Relaxed structures from a DFT study of the CsCl-type RuAl(110) / 6 atomic planes of rock-salt TiN(001) / CsCl-type RuAl(110) junction

They can include metastable forms and reference structures, such as a clean host or a free molecule. Learned potentials proposed many of the starting structures, and made any amorphous part.

The stack (Al69N60Ru69Ti60), relaxed in r2SCAN under constraints:
258
Lattice="4.2232 0 0 0 20.9745 0 0 0 46" pbc="T T F"
Ru 2.112 0 6.5
Al 0 1.498 6.5
Ru 2.112 2.996 6.5
Al 0 4.495 6.5
Ru 2.112 5.993 6.5
Al 0 7.491 6.5
Ru 2.112 8.989 6.5
Al 0 10.487 6.5
Ru 2.112 11.985 6.5
Al 0 13.484 6.5
Ru 2.112 14.982 6.5
Al 0 16.48 6.5
Ru 2.112 17.978 6.5
Al 0 19.476 6.5
Ru 0 0 8.605
Al 2.112 1.498 8.605
Ru 0 2.996 8.605
Al 2.112 4.495 8.605
Ru 0 5.993 8.605
Al 2.112 7.491 8.605
Ru 0 8.989 8.605
Al 2.112 10.487 8.605
Ru 0 11.985 8.605
Al 2.112 13.484 8.605
Ru 0 14.982 8.605
Al 2.112 16.48 8.605
Ru 0 17.978 8.605
Al 2.112 19.476 8.605
Al 0 10.531 10.626
Ru 2.112 0.015 10.68
Al 0.001 1.585 10.653
Ru 2.112 3.047 10.713
Al 0 4.521 10.741
Al 4.222 7.388 10.654
Ru 2.111 8.946 10.71
Ru 2.112 12.024 10.68
Al 0.001 13.525 10.729
Ru 2.112 14.989 10.749
Ru 2.112 17.933 10.712
Al 0.001 19.409 10.652
Ru 2.111 5.977 10.766
Al 0.001 16.449 10.757
Ru 0.001 0.027 12.631
Ru 0 8.898 12.611
Al 2.113 1.542 12.74
Al 2.113 10.497 12.651
Al 2.113 19.467 12.703
Ru 0.001 11.976 12.787
Ru 0 3.039 12.869
Al 2.112 4.508 12.917
Al 2.111 7.466 12.92
Al 2.113 13.464 12.857
Al 2.113 16.476 12.916
Ru 0.001 17.975 12.866
Ru 0 6.053 13.025
Ru 0.001 14.967 12.988
Al 0.002 10.329 14.482
Al 0.002 1.377 14.625
Al 0.002 19.662 14.585
Al 0.002 13.236 14.934
Al 0.003 4.428 15.014
Ru 0.004 7.963 15.02
Al 0.002 16.612 14.977
Ru 2.113 11.48 15.072
Ru 2.113 2.664 15.168
Ru 2.114 6.129 15.158
Ru 2.113 14.856 15.206
Ru 2.113 18.487 15.169
Ti 2.114 8.512 16.826
Ti 2.114 0.129 16.953
N 0.002 0.131 17.075
Ti 2.114 4.34 17.143
Ti 0.002 6.367 17.143
N 0.003 8.502 17.079
Ti 0.002 10.67 17.082
N 2.114 10.655 17.055
Ti 2.114 12.799 17.129
Ti 2.113 16.877 17.134
N 2.114 2.241 17.181
Ti 0.002 2.258 17.171
N 0.002 4.32 17.22
N 2.114 6.427 17.189
N 0.002 12.788 17.221
Ti 0.002 14.839 17.22
N 0.002 16.886 17.194
Ti 0.002 18.971 17.169
N 2.114 18.989 17.169
N 2.114 14.837 17.254
N 2.114 8.542 19.147
Ti 0.002 0.132 19.239
N 2.114 0.137 19.162
N 0.002 2.229 19.249
N 0.002 6.441 19.236
Ti 0.003 8.532 19.163
N 0.002 10.626 19.188
Ti 2.114 10.609 19.21
N 2.114 12.721 19.248
N 0.002 19.021 19.242
Ti 2.114 2.21 19.253
Ti 0.002 4.338 19.311
N 2.114 4.337 19.252
Ti 2.114 6.478 19.254
Ti 0.002 12.724 19.29
N 0.002 14.826 19.289
Ti 2.114 14.825 19.315
Ti 0.002 16.927 19.309
N 2.114 16.925 19.261
Ti 2.114 19.034 19.252
N 0.002 8.532 21.319
N 2.114 10.622 21.331
N 0.002 0.145 21.364
Ti 2.114 0.142 21.415
Ti 0.002 2.239 21.392
N 2.114 2.239 21.362
N 0.002 4.339 21.384
Ti 2.114 4.338 21.393
Ti 0.002 6.444 21.382
N 2.114 6.437 21.359
Ti 2.114 8.541 21.397
Ti 0.002 10.619 21.364
N 0.003 12.718 21.373
Ti 2.114 12.707 21.406
Ti 0.002 14.82 21.407
N 2.114 14.821 21.376
N 0.002 16.923 21.389
Ti 2.114 16.934 21.422
Ti 0.002 19.025 21.383
N 2.114 19.025 21.355
Ti 0.003 12.732 23.449
Ti 0.002 0.148 23.466
N 2.114 0.143 23.491
N 0.003 2.243 23.523
Ti 2.114 2.246 23.513
Ti 0.003 4.343 23.451
N 2.114 4.339 23.51
N 0.002 6.435 23.514
Ti 2.114 6.431 23.502
Ti 0.003 8.527 23.455
N 2.114 8.531 23.476
N 0.003 10.627 23.497
Ti 2.114 10.626 23.465
N 2.114 12.722 23.498
N 0.003 14.821 23.501
Ti 2.114 14.822 23.488
Ti 0.002 16.908 23.46
N 2.114 16.922 23.51
N 0.003 19.017 23.517
Ti 2.114 19.018 23.486
N 0.003 0.143 25.628
Ti 2.114 0.141 25.588
Ti 0.003 2.276 25.64
N 0.003 4.338 25.62
Ti 0.003 6.403 25.634
N 0.003 8.531 25.621
Ti 2.114 8.533 25.576
N 2.114 10.635 25.616
Ti 0.003 10.654 25.604
N 0.003 12.728 25.622
Ti 2.115 12.74 25.618
Ti 0.003 14.819 25.639
N 0.003 16.916 25.626
Ti 2.114 16.902 25.626
Ti 0.003 18.99 25.621
N 2.114 19.01 25.636
N 2.115 2.242 25.662
Ti 2.115 4.339 25.679
N 2.114 6.435 25.653
N 2.114 14.82 25.653
N 2.114 0.112 27.633
N 2.114 8.564 27.624
N 0.003 14.818 27.619
Ti 2.115 2.198 27.729
N 2.116 4.337 27.713
Ti 2.115 6.48 27.723
N 0.003 10.642 27.714
Ti 2.114 10.623 27.711
N 2.115 12.697 27.671
N 2.115 16.944 27.676
N 0.003 19.003 27.727
Ti 2.115 19.022 27.723
Ti 0.003 0.104 27.81
N 0.003 2.211 27.798
N 0.003 6.465 27.798
Ti 0.003 8.571 27.804
Ti 2.115 14.818 27.841
Ti 0.004 12.721 27.982
Ti 0.004 16.915 27.999
Ti 0.004 4.338 28.214
Ru 0.003 10.397 29.805
Ru 0.003 19.278 29.814
Ru 0.003 1.537 29.9
Ru 0.002 7.163 29.902
Al 2.114 8.785 30.101
Al 2.115 20.894 30.099
Al 2.114 11.961 30.261
Ru 0.002 13.484 30.278
Ru 0.002 16.21 30.301
Al 2.114 17.728 30.285
Al 2.114 2.927 30.436
Al 2.114 5.785 30.442
Ru 0.003 4.355 30.465
Al 2.114 14.847 30.56
Al 0.003 8.865 32.184
Ru 2.114 10.33 32.183
Al 0.002 11.797 32.245
Ru 2.114 19.359 32.192
Al 0.003 20.822 32.187
Ru 2.114 1.311 32.265
Ru 2.114 7.4 32.267
Al 0.003 17.893 32.259
Al 0.003 2.744 32.4
Al 0.003 5.965 32.403
Ru 2.114 13.288 32.415
Ru 2.114 16.395 32.426
Ru 2.114 4.354 32.46
Al 0.003 14.837 32.487
Ru 0.003 1.313 34.421
Ru 0.003 4.355 34.422
Ru 0.003 7.399 34.42
Al 2.115 8.873 34.398
Ru 0.003 10.336 34.373
Al 2.114 11.783 34.433
Ru 0.003 13.301 34.442
Ru 0.003 16.38 34.442
Al 2.114 17.903 34.437
Ru 0.003 19.351 34.378
Al 2.114 20.815 34.401
Al 2.114 2.799 34.454
Al 2.115 5.912 34.454
Al 2.114 14.839 34.471
Ru 2.114 1.358 36.52
Al 0.003 2.857 36.52
Ru 2.114 4.355 36.52
Al 0.003 5.853 36.52
Ru 2.114 7.351 36.52
Al 0.003 8.849 36.52
Ru 2.114 10.347 36.52
Al 0.003 11.846 36.52
Ru 2.114 13.344 36.52
Al 0.003 14.842 36.52
Ru 2.114 16.34 36.52
Al 0.003 17.838 36.52
Ru 2.114 19.337 36.52
Al 0.003 20.835 36.52
Ru 0.003 1.358 38.625
Al 2.114 2.857 38.625
Ru 0.003 4.355 38.625
Al 2.114 5.853 38.625
Ru 0.003 7.351 38.625
Al 2.114 8.849 38.625
Ru 0.003 10.347 38.625
Al 2.114 11.846 38.625
Ru 0.003 13.344 38.625
Al 2.114 14.842 38.625
Ru 0.003 16.34 38.625
Al 2.114 17.838 38.625
Ru 0.003 19.337 38.625
Al 2.114 20.835 38.625

The stack (Al69N60Ru69Ti60), relaxed in r2SCAN under constraints:
258
Lattice="4.2232 0 0 0 20.9745 0 0 0 46" pbc="T T F"
Ru 2.112 0 6.5
Al 0 1.498 6.5
Ru 2.112 2.996 6.5
Al 0 4.495 6.5
Ru 2.112 5.993 6.5
Al 0 7.491 6.5
Ru 2.112 8.989 6.5
Al 0 10.487 6.5
Ru 2.112 11.985 6.5
Al 0 13.484 6.5
Ru 2.112 14.982 6.5
Al 0 16.48 6.5
Ru 2.112 17.978 6.5
Al 0 19.476 6.5
Ru 0 0 8.605
Al 2.112 1.498 8.605
Ru 0 2.996 8.605
Al 2.112 4.495 8.605
Ru 0 5.993 8.605
Al 2.112 7.491 8.605
Ru 0 8.989 8.605
Al 2.112 10.487 8.605
Ru 0 11.985 8.605
Al 2.112 13.484 8.605
Ru 0 14.982 8.605
Al 2.112 16.48 8.605
Ru 0 17.978 8.605
Al 2.112 19.476 8.605
Ru 2.111 0 10.682
Al 0 1.575 10.652
Ru 2.111 3.042 10.711
Al 4.223 4.525 10.744
Ru 2.111 5.989 10.739
Ru 2.111 8.943 10.657
Al 4.223 10.487 10.667
Ru 2.111 12.031 10.657
Ru 2.111 14.985 10.739
Al 4.222 16.449 10.744
Ru 2.111 17.932 10.711
Al 4.222 19.399 10.652
Al 4.222 7.468 10.759
Al 0 13.506 10.759
Ru 4.222 -0.001 12.632
Al 2.111 10.486 12.55
Al 2.111 1.524 12.727
Al 2.11 19.449 12.728
Al 2.11 7.488 12.82
Ru 4.222 9.032 12.82
Ru 0 11.942 12.819
Al 2.111 13.486 12.82
Ru 4.223 3.011 12.863
Al 2.111 4.496 12.912
Al 2.11 16.477 12.912
Ru 4.222 17.962 12.863
Ru 4.222 5.994 12.96
Ru 4.222 14.979 12.96
Al 4.221 1.345 14.607
Al 4.221 19.627 14.608
Ru 2.11 9.274 14.775
Ru 2.109 11.699 14.773
Al 4.222 7.735 14.901
Al 4.221 13.239 14.899
Al 4.222 4.397 14.988
Al 4.221 16.575 14.988
Ru 2.11 2.591 15.172
Ru 2.11 6.109 15.182
Ru 2.11 14.862 15.182
Ru 2.109 18.379 15.172
N 2.109 10.484 16.866
Ti 2.109 8.329 16.969
Ti 4.221 10.484 17.001
Ti 2.109 12.64 16.967
Ti 2.109 20.972 16.954
N 4.221 20.972 17.087
N 2.109 2.112 17.181
Ti 4.221 2.129 17.176
Ti 2.11 4.215 17.16
N 4.221 4.205 17.225
Ti 4.221 6.248 17.22
N 2.109 6.267 17.229
N 4.221 8.327 17.153
N 4.221 12.642 17.153
N 2.109 14.703 17.228
Ti 4.221 14.721 17.22
Ti 2.109 16.754 17.16
N 4.221 16.765 17.225
Ti 4.221 18.84 17.176
N 2.11 18.857 17.181
N 4.221 10.484 19.116
N 2.109 8.398 19.198
Ti 4.221 8.403 19.23
Ti 2.109 10.484 19.187
N 2.109 12.57 19.198
Ti 4.221 12.566 19.23
N 2.109 20.972 19.171
Ti 4.221 20.972 19.25
Ti 2.109 2.067 19.263
N 4.221 2.087 19.256
N 2.109 4.189 19.271
Ti 4.221 4.182 19.327
Ti 2.109 6.319 19.286
N 4.221 6.291 19.282
Ti 2.109 14.649 19.285
N 4.221 14.677 19.282
N 2.109 16.779 19.271
Ti 4.221 16.787 19.327
Ti 2.109 18.902 19.263
N 4.221 18.882 19.256
N 4.22 8.39 21.341
N 2.109 10.484 21.301
Ti 4.22 10.484 21.314
N 4.221 12.578 21.341
N 2.109 2.091 21.372
Ti 4.22 2.093 21.403
Ti 2.109 4.185 21.416
N 4.221 4.191 21.402
N 2.109 6.29 21.38
Ti 4.221 6.292 21.401
Ti 2.109 8.399 21.392
Ti 2.109 12.569 21.392
N 2.109 14.678 21.38
Ti 4.22 14.676 21.401
Ti 2.109 16.783 21.416
N 4.22 16.777 21.402
N 2.109 18.877 21.372
Ti 4.221 18.875 21.403
Ti 2.109 20.971 21.432
N 4.221 20.971 21.377
Ti 4.221 8.384 23.439
Ti 2.109 10.484 23.44
Ti 4.22 12.584 23.438
Ti 2.109 2.098 23.514
N 4.221 2.096 23.537
N 2.109 4.192 23.524
Ti 4.22 4.198 23.467
Ti 2.109 6.286 23.523
N 4.22 6.29 23.52
N 2.11 8.388 23.469
N 4.22 10.484 23.459
N 2.108 12.58 23.469
Ti 2.109 14.682 23.523
N 4.221 14.678 23.52
N 2.109 16.776 23.524
Ti 4.22 16.77 23.466
Ti 2.109 18.871 23.514
N 4.22 18.872 23.537
N 2.109 20.971 23.507
Ti 4.22 20.971 23.483
N 4.22 4.205 25.639
Ti 4.22 6.273 25.629
Ti 2.109 8.391 25.563
N 4.22 8.385 25.61
N 2.109 10.484 25.577
Ti 4.22 10.484 25.554
Ti 2.109 12.577 25.563
N 4.22 12.582 25.61
Ti 4.22 14.695 25.628
N 4.22 16.763 25.639
Ti 2.109 20.971 25.601
N 4.22 20.971 25.643
N 2.109 2.102 25.665
Ti 4.22 2.14 25.651
Ti 2.109 4.204 25.679
N 2.109 6.297 25.666
N 2.108 14.671 25.665
Ti 2.108 16.764 25.678
Ti 4.22 18.828 25.651
N 2.109 18.866 25.665
N 2.109 8.438 27.616
N 2.109 12.529 27.616
N 2.109 20.971 27.647
Ti 2.109 2.073 27.736
N 2.109 4.195 27.713
Ti 2.108 6.359 27.729
Ti 2.109 10.484 27.676
N 4.22 10.484 27.666
Ti 2.109 14.609 27.729
N 2.108 16.773 27.713
Ti 2.109 18.895 27.736
N 4.221 2.098 27.782
N 4.22 6.354 27.813
Ti 4.22 8.455 27.794
Ti 4.22 12.513 27.794
N 4.22 14.613 27.813
N 4.22 18.869 27.782
Ti 4.22 20.971 27.818
Ti 4.22 4.204 28.183
Ti 4.22 16.763 28.183
Ru 4.221 10.483 29.764
Ru 4.221 1.588 29.873
Ru 4.22 7.22 29.938
Ru 4.221 13.747 29.938
Ru 4.22 19.378 29.873
Al 2.109 8.859 30.117
Al 2.109 12.107 30.117
Al 2.109 20.971 30.087
Al 2.109 3.036 30.383
Ru 4.221 4.471 30.437
Ru 4.22 16.496 30.436
Al 2.109 17.93 30.382
Al 2.109 5.897 30.483
Al 2.109 15.07 30.483
Ru 2.109 10.483 32.114
Ru 2.109 1.446 32.246
Al 4.221 9.002 32.166
Al 4.221 11.965 32.166
Ru 2.109 19.521 32.246
Al 4.221 20.97 32.198
Ru 2.109 7.527 32.277
Ru 2.109 13.439 32.277
Al 4.221 2.871 32.364
Ru 2.109 4.452 32.447
Al 4.221 6.073 32.412
Al 4.221 14.893 32.412
Ru 2.11 16.515 32.447
Al 4.221 18.095 32.364
Ru 4.221 10.483 34.336
Ru 4.221 1.458 34.408
Al 2.11 2.93 34.445
Ru 4.221 4.482 34.412
Al 2.11 6.037 34.442
Ru 4.221 7.538 34.409
Al 2.11 9.025 34.375
Al 2.109 11.941 34.375
Ru 4.221 13.429 34.409
Al 2.109 14.929 34.442
Ru 4.221 16.484 34.412
Al 2.109 18.036 34.445
Ru 4.221 19.508 34.408
Al 2.109 20.97 34.408
Ru 2.11 1.494 36.507
Al 4.221 2.992 36.507
Ru 2.11 4.49 36.507
Al 4.221 5.989 36.507
Ru 2.11 7.487 36.507
Al 4.221 8.985 36.507
Ru 2.11 10.483 36.507
Al 4.221 11.981 36.507
Ru 2.11 13.479 36.507
Al 4.221 14.978 36.507
Ru 2.11 16.476 36.507
Al 4.221 17.974 36.507
Ru 2.11 19.472 36.507
Al 4.221 20.97 36.507
Ru 4.221 1.494 38.611
Al 2.11 2.992 38.611
Ru 4.221 4.49 38.611
Al 2.11 5.989 38.611
Ru 4.221 7.487 38.611
Al 2.11 8.985 38.611
Ru 4.221 10.483 38.611
Al 2.11 11.981 38.611
Ru 4.221 13.479 38.611
Al 2.11 14.978 38.611
Ru 4.221 16.476 38.611
Al 2.11 17.974 38.611
Ru 4.221 19.472 38.611
Al 2.11 20.97 38.611

The stack (Al69N60Ru69Ti60), relaxed in r2SCAN under constraints:
258
Lattice="4.2232 0 0 0 20.9745 0 0 0 46" pbc="T T F"
Ru 2.112 0 6.5
Al 0 1.498 6.5
Ru 2.112 2.996 6.5
Al 0 4.495 6.5
Ru 2.112 5.993 6.5
Al 0 7.491 6.5
Ru 2.112 8.989 6.5
Al 0 10.487 6.5
Ru 2.112 11.985 6.5
Al 0 13.484 6.5
Ru 2.112 14.982 6.5
Al 0 16.48 6.5
Ru 2.112 17.978 6.5
Al 0 19.476 6.5
Ru 0 0 8.605
Al 2.112 1.498 8.605
Ru 0 2.996 8.605
Al 2.112 4.495 8.605
Ru 0 5.993 8.605
Al 2.112 7.491 8.605
Ru 0 8.989 8.605
Al 2.112 10.487 8.605
Ru 0 11.985 8.605
Al 2.112 13.484 8.605
Ru 0 14.982 8.605
Al 2.112 16.48 8.605
Ru 0 17.978 8.605
Al 2.112 19.476 8.605
Al 0 1.503 10.649
Al 0 10.411 10.645
Al 0 13.568 10.648
Ru 2.112 3.02 10.676
Ru 2.112 5.955 10.75
Al 0 7.407 10.734
Ru 2.112 8.908 10.672
Ru 2.112 11.989 10.682
Ru 2.112 15.056 10.678
Al 0.001 16.549 10.729
Ru 2.112 18.004 10.739
Ru 2.112 20.952 10.704
Al 0 4.487 10.767
Al 0 19.489 10.771
Al 2.112 10.351 12.639
Ru 0 11.998 12.595
Al 2.112 1.505 12.658
Al 2.112 13.627 12.671
Ru 0.001 2.885 12.83
Ru 0.001 8.897 12.797
Ru 0 15.068 12.817
Ru 0 0.143 12.882
Al 2.113 4.406 12.889
Al 2.112 7.415 12.888
Al 2.112 16.541 12.896
Al 2.112 19.536 12.868
Ru 0.001 5.899 12.991
Ru 0 18.04 12.95
Ru 2.112 11.973 14.546
Al 0.001 10.555 14.56
Al 0.001 13.412 14.606
Al 0.001 19.703 14.866
Ru 2.113 2.431 14.989
Al 0.001 4.077 14.978
Al 0.001 7.564 14.959
Al 0.001 16.436 14.982
Ru 2.113 9.2 15.056
Ru 2.112 14.8 15.1
Ru 2.112 5.891 15.182
Ru 2.112 18.114 15.181
Ti 2.113 12.096 16.775
N 0.001 20.477 16.879
N 2.113 1.628 16.956
Ti 0.001 1.664 16.954
Ti 2.113 3.771 17.027
Ti 2.113 20.477 16.961
Ti 2.113 7.872 17.143
Ti 2.113 16.293 17.141
N 0.001 3.785 17.162
Ti 0.001 5.837 17.212
N 2.113 5.822 17.242
Ti 0.001 9.958 17.241
N 2.112 9.969 17.162
N 0.001 12.103 17.235
Ti 0.001 14.222 17.231
N 2.112 14.201 17.186
N 0.001 16.294 17.248
Ti 0.001 18.333 17.189
N 2.113 18.376 17.202
N 0.001 7.876 17.251
N 0.001 1.612 19.095
Ti 2.113 1.619 19.147
Ti 0.001 20.51 19.127
N 2.113 20.5 19.11
Ti 0.001 3.694 19.231
N 2.113 3.703 19.2
N 0.001 18.405 19.243
N 0.001 5.808 19.287
Ti 2.113 5.799 19.311
Ti 0.001 7.91 19.319
N 2.112 7.911 19.293
N 0.001 10.005 19.285
Ti 2.113 10.039 19.321
Ti 0.001 12.093 19.263
N 2.113 12.097 19.315
N 0.001 14.191 19.294
Ti 2.113 14.155 19.316
Ti 0.001 16.298 19.313
N 2.113 16.287 19.281
Ti 2.112 18.404 19.265
Ti 0.001 1.594 21.305
N 2.113 1.606 21.267
N 0.001 3.7 21.344
N 2.113 18.399 21.34
N 0.001 20.493 21.32
Ti 2.113 20.498 21.334
Ti 2.113 3.693 21.381
Ti 0.001 5.808 21.408
N 2.113 5.804 21.372
N 0.001 7.909 21.433
Ti 0.001 10.013 21.391
N 2.113 10.005 21.406
N 0.001 12.099 21.442
Ti 0.001 14.186 21.429
N 2.113 14.197 21.403
N 0.001 16.298 21.421
Ti 2.112 16.298 21.439
Ti 0.001 18.414 21.358
Ti 2.113 7.91 21.451
Ti 2.113 12.098 21.484
N 0.001 1.604 23.421
Ti 2.113 1.598 23.399
Ti 0.001 3.697 23.445
Ti 2.113 18.407 23.438
N 2.113 3.701 23.479
N 0.001 5.805 23.491
Ti 2.113 5.806 23.465
Ti 0.001 7.919 23.549
N 0.001 10.003 23.539
Ti 2.113 10.003 23.496
N 0.001 14.2 23.532
Ti 2.113 14.199 23.508
Ti 0.001 16.315 23.523
N 0.001 18.401 23.487
Ti 0.001 20.484 23.5
N 2.113 20.491 23.464
N 2.113 7.906 23.556
Ti 0.001 12.086 23.579
N 2.113 12.099 23.581
N 2.112 16.303 23.553
Ti 2.113 3.698 25.544
Ti 0.001 1.611 25.553
N 2.113 1.606 25.59
N 0.001 3.703 25.58
Ti 0.001 5.798 25.59
N 2.113 5.803 25.633
Ti 2.113 7.923 25.648
Ti 0.001 14.209 25.643
Ti 2.113 16.348 25.649
N 2.113 18.412 25.62
N 0.001 20.497 25.622
Ti 2.113 20.473 25.59
N 0.001 7.896 25.684
Ti 0.001 9.989 25.724
N 2.113 9.99 25.67
N 0.001 12.096 25.694
Ti 2.113 12.062 25.669
N 2.113 14.205 25.677
N 0.001 16.311 25.666
Ti 0.001 18.41 25.664
N 0.001 1.652 27.605
N 0.001 5.747 27.647
Ti 0.001 3.697 27.677
N 2.113 3.699 27.663
Ti 0.001 7.825 27.743
N 0.002 14.21 27.688
Ti 0.001 16.296 27.738
N 0.002 18.412 27.712
Ti 0.001 20.554 27.685
Ti 2.113 1.67 27.802
Ti 2.113 5.728 27.807
N 2.113 7.833 27.826
N 0.002 9.994 27.751
Ti 0.002 12.128 27.75
N 2.113 12.101 27.808
Ti 2.113 14.209 27.849
N 2.113 16.315 27.786
N 2.113 20.551 27.778
Ti 2.114 9.992 28.211
Ti 2.113 18.426 28.191
Ru 2.113 3.707 29.762
Ru 2.112 0.457 29.946
Ru 2.114 6.98 29.947
Ru 2.113 12.617 29.899
Ru 2.113 15.806 29.885
Al 0.001 2.093 30.119
Al 0.001 5.337 30.104
Al 0.002 14.21 30.079
Al 0.001 11.169 30.389
Al 0.002 17.247 30.383
Ru 2.113 18.681 30.443
Al 0.001 8.303 30.485
Ru 2.113 9.733 30.454
Al 0.001 20.106 30.468
Ru 0.001 3.717 32.111
Al 2.113 2.234 32.161
Al 2.113 5.197 32.161
Al 2.113 14.209 32.199
Ru 0.001 15.657 32.246
Ru 0.001 0.76 32.275
Ru 0.001 6.669 32.274
Ru 0.001 12.76 32.251
Al 2.113 8.121 32.415
Ru 0.001 9.748 32.447
Al 2.113 11.336 32.371
Al 2.113 17.082 32.367
Ru 0.001 18.666 32.445
Al 2.113 20.284 32.411
Ru 2.113 3.717 34.333
Ru 2.114 0.773 34.407
Al 0.002 2.26 34.37
Al 0.001 5.175 34.372
Ru 2.113 6.661 34.408
Al 0.001 8.162 34.439
Ru 2.113 9.718 34.409
Al 0.001 11.271 34.443
Ru 2.113 12.745 34.411
Al 0.002 14.207 34.407
Ru 2.113 15.669 34.408
Al 0.002 17.142 34.441
Ru 2.113 18.692 34.409
Al 0.002 20.247 34.439
Ru 0.002 0.722 36.502
Al 2.113 2.22 36.502
Ru 0.002 3.718 36.502
Al 2.113 5.217 36.502
Ru 0.002 6.715 36.502
Al 2.113 8.213 36.502
Ru 0.002 9.711 36.502
Al 2.113 11.209 36.502
Ru 0.002 12.707 36.502
Al 2.113 14.206 36.502
Ru 0.002 15.704 36.502
Al 2.113 17.202 36.502
Ru 0.002 18.7 36.502
Al 2.113 20.198 36.502
Ru 2.113 0.722 38.607
Al 0.002 2.22 38.607
Ru 2.113 3.718 38.607
Al 0.002 5.217 38.607
Ru 2.113 6.715 38.607
Al 0.002 8.213 38.607
Ru 2.113 9.711 38.607
Al 0.002 11.209 38.607
Ru 2.113 12.707 38.607
Al 0.002 14.206 38.607
Ru 2.113 15.704 38.607
Al 0.002 17.202 38.607
Ru 2.113 18.7 38.607
Al 0.002 20.198 38.607
